Relaxed crystal structures

Pd5Ge (C2/m), relaxed in r2SCAN:
{"group": "C2/m", "cell": {"a": 5.536, "b": 7.731, "c": 8.464, "beta": 98.1}, "sites": [["Pd", "4g", 0, 0.1876, 0], ["Pd", "4i", 0.2553, 0, 0.506], ["Pd", "4i", 0.345, 0, 0.8528], ["Pd", "8j", 0.035, 0.2415, 0.6737], ["Ge", "4i", 0.2269, 0, 0.2073]]}

PdGe (Pnma), relaxed in r2SCAN:
{"group": "Pnma", "cell": {"a": 5.764, "b": 3.572, "c": 6.27}, "sites": [["Pd", "4c", 0.0032, 0.25, 0.191], ["Ge", "4c", 0.1853, 0.25, 0.5786]]}

Pd25Ge9 (P-3), relaxed in r2SCAN:
{"group": "P-3", "cell": {"a": 7.418, "c": 10.612}, "sites": [["Pd", "1a", 0, 0, 0], ["Pd", "2c", 0, 0, 0.2511], ["Pd", "2d", "1/3", "2/3", 0.1061], ["Pd", "2d", "1/3", "2/3", 0.7445], ["Pd", "6g", 0.072, 0.3434, 0.5812], ["Pd", "6g", 0.0704, 0.6924, 0.9307], ["Pd", "6g", 0.0932, 0.4195, 0.3147], ["Ge", "1b", 0, 0, 0.5], ["Ge", "2d", "1/3", "2/3", 0.4812], ["Ge", "6g", 0.0081, 0.665, 0.1777]]}

Pd8Ge3 (P-3), relaxed in r2SCAN:
{"group": "P-3", "cell": {"a": 7.44, "c": 10.35}, "sites": [["Pd", "2c", 0, 0, 0.2338], ["Pd", "2d", "1/3", "2/3", 0.0887], ["Pd", "2d", "1/3", "2/3", 0.7628], ["Pd", "6g", 0.0799, 0.3366, 0.5902], ["Pd", "6g", 0.0489, 0.7043, 0.9286], ["Pd", "6g", 0.1008, 0.4328, 0.3192], ["Ge", "1b", 0, 0, 0.5], ["Ge", "2d", "1/3", "2/3", 0.495], ["Ge", "6g", 0.0151, 0.6678, 0.1723]]}

Pd5Ge2 (C2/c), relaxed in r2SCAN:
{"group": "C2/c", "cell": {"a": 12.81, "b": 6.162, "c": 5.475, "beta": 95.67}, "sites": [["Pd", "4e", 0, 0.0216, 0.25], ["Pd", "8f", 0.0928, 0.3603, 0.9795], ["Pd", "8f", 0.2232, 0.0497, 0.2749], ["Ge", "8f", 0.1115, 0.2505, 0.54]]}

Pd3Ge2 (Cmcm), relaxed in r2SCAN:
{"group": "Cmcm", "cell": {"a": 3.279, "b": 12.537, "c": 7.695}, "sites": [["Pd", "4c", 0, 0.464, 0.25], ["Pd", "8f", 0, 0.341, 0.5564], ["Ge", "4a", 0, 0, 0], ["Ge", "4c", 0, 0.2594, 0.25]]}

Pd3Ge4 (R-3m), relaxed in r2SCAN:
{"group": "R-3m", "cell": {"a": 3.941, "c": 27.169}, "sites": [["Pd", "3a", 0, 0, 0], ["Pd", "6c", 0, 0, 0.0989], ["Ge", "6c", 0, 0, 0.1951], ["Ge", "6c", 0, 0, 0.3805]]}

PdGe2 (Pnnm), relaxed in r2SCAN:
{"group": "Pnnm", "cell": {"a": 5.915, "b": 6.146, "c": 2.903}, "sites": [["Pd", "2a", 0, 0, 0], ["Ge", "4g", 0.1705, 0.378, 0]]}

PdGe2 (I4/mcm), relaxed in r2SCAN:
{"group": "I4/mcm", "cell": {"a": 6.035, "c": 5.543}, "sites": [["Pd", "4a", 0, 0, 0.25], ["Ge", "8h", 0.1511, 0.6511, 0]]}
